Relaxed point defects in TiV2Tc3 (P-3m1)

Each is one defect in a periodic cell, named by the atoms that it adds and removes. Nearby atoms may have rearranged, and its site needn't be the most stable one. Unless it was free, the lattice is the bulk crystal's, which may come from another functional.

One Ti vacancy (Tc36Ti11V24), relaxed in r2SCAN:
71
Lattice="8.5775 0 -5.2564 -4.2888 7.4284 -5.2564 4.2888 7.4284 5.2564" pbc="T T T"
Tc 6.426 3.718 -7.873
Tc 4.288 7.388 -7.931
Tc 6.439 11.149 -7.873
V 4.29 4.947 -7.056
V 2.135 8.668 -7.001
V 6.44 8.681 -6.996
Tc 2.152 6.194 -6.164
Tc 6.424 6.196 -6.164
Tc 4.305 9.89 -6.163
Ti 2.142 3.718 -5.255
Ti 6.429 3.705 -5.255
Ti 0.001 7.429 -5.255
Ti 4.293 7.425 -5.25
Ti 8.577 7.425 -5.255
Ti 2.15 11.14 -5.255
Ti 6.522 11.187 -5.226
Tc 8.57 14.769 -5.228
Tc 4.283 4.947 -4.351
Tc 8.574 4.933 -4.364
Tc -0.023 4.958 -4.363
Tc 4.312 12.374 -4.366
Tc 6.438 1.224 -4.348
Tc -2.157 8.659 -4.35
Tc 2.147 8.671 -4.348
Tc 6.444 8.676 -4.348
V 4.277 2.476 -3.506
V 8.574 2.474 -3.495
V -2.146 6.196 -3.491
V 2.144 6.198 -3.509
V 6.431 6.185 -3.507
V 0.006 9.902 -3.517
V 4.306 9.908 -3.513
V 8.58 9.9 -3.491
V 6.426 13.612 -3.488
Tc 2.121 3.707 -2.62
Tc 6.434 3.702 -2.629
Tc -0.01 7.426 -2.633
Tc 4.291 7.429 -2.629
Tc 8.588 7.418 -2.625
Tc 2.145 11.163 -2.615
Tc 6.456 11.154 -2.627
Tc 4.285 14.844 -2.626
V 2.14 1.241 -1.76
V 8.578 4.933 -1.751
V 0.004 4.972 -1.754
V 4.283 4.951 -1.756
V 10.715 8.657 -1.755
V 0.002 12.378 -1.79
V 2.155 8.685 -1.749
V 6.432 8.657 -1.747
V 4.278 12.372 -1.743
Tc -0.007 2.407 -0.88
Tc 4.281 2.472 -0.897
Tc 2.14 6.191 -0.905
Tc 6.434 6.184 -0.906
Tc 10.761 6.206 -0.882
Tc 0.003 9.9 -0.905
Tc 4.279 9.917 -0.905
Tc 8.58 9.896 -0.897
Tc 2.103 13.64 -0.881
Ti 2.135 3.704 0.003
Ti 4.285 7.432 -0.008
Ti 8.573 7.426 0.003
Ti 2.059 11.192 0.036
Tc 4.289 4.956 0.905
Tc 2.147 8.676 0.904
Tc 6.422 8.663 0.905
V 2.141 6.188 1.736
V 6.439 6.189 1.736
V 4.276 9.908 1.747
Tc 4.285 7.424 2.634

One V vacancy (Tc36Ti12V23), relaxed in r2SCAN:
71
Lattice="8.5775 0 -5.2564 -4.2888 7.4284 -5.2564 4.2888 7.4284 5.2564" pbc="T T T"
Tc 0.002 7.427 -7.882
Tc 4.288 7.456 -7.889
V 4.288 4.96 -6.999
V 2.115 8.644 -7.019
V 6.467 8.653 -7.019
Tc 2.162 6.2 -6.162
Tc 6.422 6.207 -6.162
Ti 2.149 3.72 -5.256
Ti 6.428 3.723 -5.256
Ti -0.003 7.418 -5.254
Ti 4.291 7.542 -5.294
Ti 2.242 11.083 -5.294
Ti 6.333 11.088 -5.294
Ti 8.573 14.848 -5.256
Tc 6.416 1.227 -4.362
Tc 0.003 4.951 -4.352
Tc 8.577 4.973 -4.362
Tc -2.126 8.657 -4.362
Tc 2.14 8.66 -4.353
Tc 6.441 8.666 -4.353
Tc 4.285 12.387 -4.353
Tc 4.294 4.969 -4.349
Tc 8.56 12.377 -4.349
V 4.273 2.477 -3.509
V -2.137 6.177 -3.509
V 2.166 6.191 -3.508
V 6.415 6.212 -3.518
V 0.028 9.909 -3.518
V 4.289 9.904 -3.463
V 8.566 9.923 -3.508
V 6.423 13.592 -3.518
Tc 8.578 2.476 -3.411
Tc -2.139 3.714 -2.621
Tc 2.142 3.71 -2.621
Tc 6.457 3.701 -2.633
Tc 10.698 3.7 -2.633
Tc 0 7.431 -2.626
Tc 4.292 7.436 -2.635
Tc 8.576 7.427 -2.626
Tc 2.15 11.136 -2.635
Tc 6.425 11.141 -2.635
V 8.573 4.989 -1.762
V 2.143 1.234 -1.745
V 4.296 4.949 -1.743
V 0.004 4.953 -1.745
V 2.14 8.664 -1.737
V 6.438 8.664 -1.737
V 10.719 8.669 -1.745
V -0.007 12.376 -1.743
V 4.289 12.386 -1.737
Tc 0 2.476 -0.865
Tc 4.309 2.477 -0.905
Tc 2.15 6.19 -0.9
Tc 6.433 6.17 -0.906
Tc 10.713 6.173 -0.905
Tc -0.017 9.915 -0.906
Tc 4.289 9.904 -0.899
Tc 8.575 9.909 -0.9
Tc 2.142 13.614 -0.9
Ti 2.154 3.714 0
Ti 0.011 7.431 0.003
Ti 4.292 7.422 0
Ti 8.57 7.436 0.003
Ti 2.137 11.143 0
Tc 4.301 4.939 0.908
Tc 2.144 8.67 0.904
Tc 6.43 8.664 0.904
V 2.152 6.203 1.748
V 6.423 6.171 1.748
V 4.289 9.904 1.747
Tc 4.286 7.433 2.635

One Tc vacancy (Tc35Ti12V24), relaxed in r2SCAN:
71
Lattice="8.5775 0 -5.2564 -4.2888 7.4284 -5.2564 4.2888 7.4284 5.2564" pbc="T T T"
Tc 6.43 3.72 -7.884
Tc 0.004 7.43 -7.88
Tc 4.288 7.45 -7.888
V 4.289 4.968 -6.998
V 2.135 8.656 -7.027
V 6.447 8.664 -7.027
Tc 2.158 6.201 -6.156
Tc 6.424 6.206 -6.159
Ti 8.573 0.004 -5.255
Ti 2.148 3.721 -5.255
Ti 6.439 3.717 -5.255
Ti -0.006 7.426 -5.253
Ti 4.29 7.55 -5.296
Ti 2.249 11.08 -5.296
Ti 6.327 11.083 -5.296
Tc 6.432 1.237 -4.353
Tc 0.002 4.954 -4.352
Tc 4.295 4.972 -4.355
Tc 8.578 4.954 -4.353
Tc -2.143 8.666 -4.353
Tc 8.557 12.376 -4.355
Tc 2.139 8.661 -4.349
Tc 6.441 8.664 -4.349
Tc 4.287 12.388 -4.349
V 4.281 2.48 -3.51
V -2.143 6.182 -3.51
V 2.165 6.193 -3.509
V 6.416 6.205 -3.518
V 0.021 9.912 -3.518
V 4.289 9.904 -3.456
V 8.565 9.921 -3.509
V 6.429 13.597 -3.518
V 8.578 2.476 -3.436
Tc 2.151 3.714 -2.628
Tc 6.452 3.704 -2.631
Tc 10.704 3.703 -2.631
Tc -0.003 7.431 -2.624
Tc 4.293 7.435 -2.636
Tc 8.577 7.424 -2.624
Tc 2.148 11.136 -2.636
Tc 6.425 11.143 -2.636
V 8.573 4.965 -1.771
V 2.144 1.235 -1.749
V 4.302 4.944 -1.742
V 0.003 4.954 -1.749
V 2.137 8.663 -1.735
V 6.44 8.662 -1.735
V 10.719 8.668 -1.749
V -0.014 12.373 -1.742
V 4.289 12.389 -1.735
Tc 0 2.476 -0.9
Tc 4.307 2.477 -0.903
Tc 2.15 6.189 -0.901
Tc 6.435 6.173 -0.9
Tc 10.713 6.174 -0.903
Tc -0.016 9.911 -0.9
Tc 4.289 9.904 -0.9
Tc 8.575 9.91 -0.901
Tc 2.14 13.614 -0.901
Ti 2.143 3.708 0.001
Ti 0.005 7.425 0.003
Ti 4.293 7.422 0.001
Ti 8.578 7.434 0.003
Ti 2.137 11.142 0.001
Tc 4.302 4.937 0.901
Tc 2.142 8.667 0.904
Tc 6.434 8.664 0.904
V 2.151 6.195 1.747
V 6.425 6.171 1.748
V 4.289 9.904 1.757
Tc 4.285 7.423 2.629
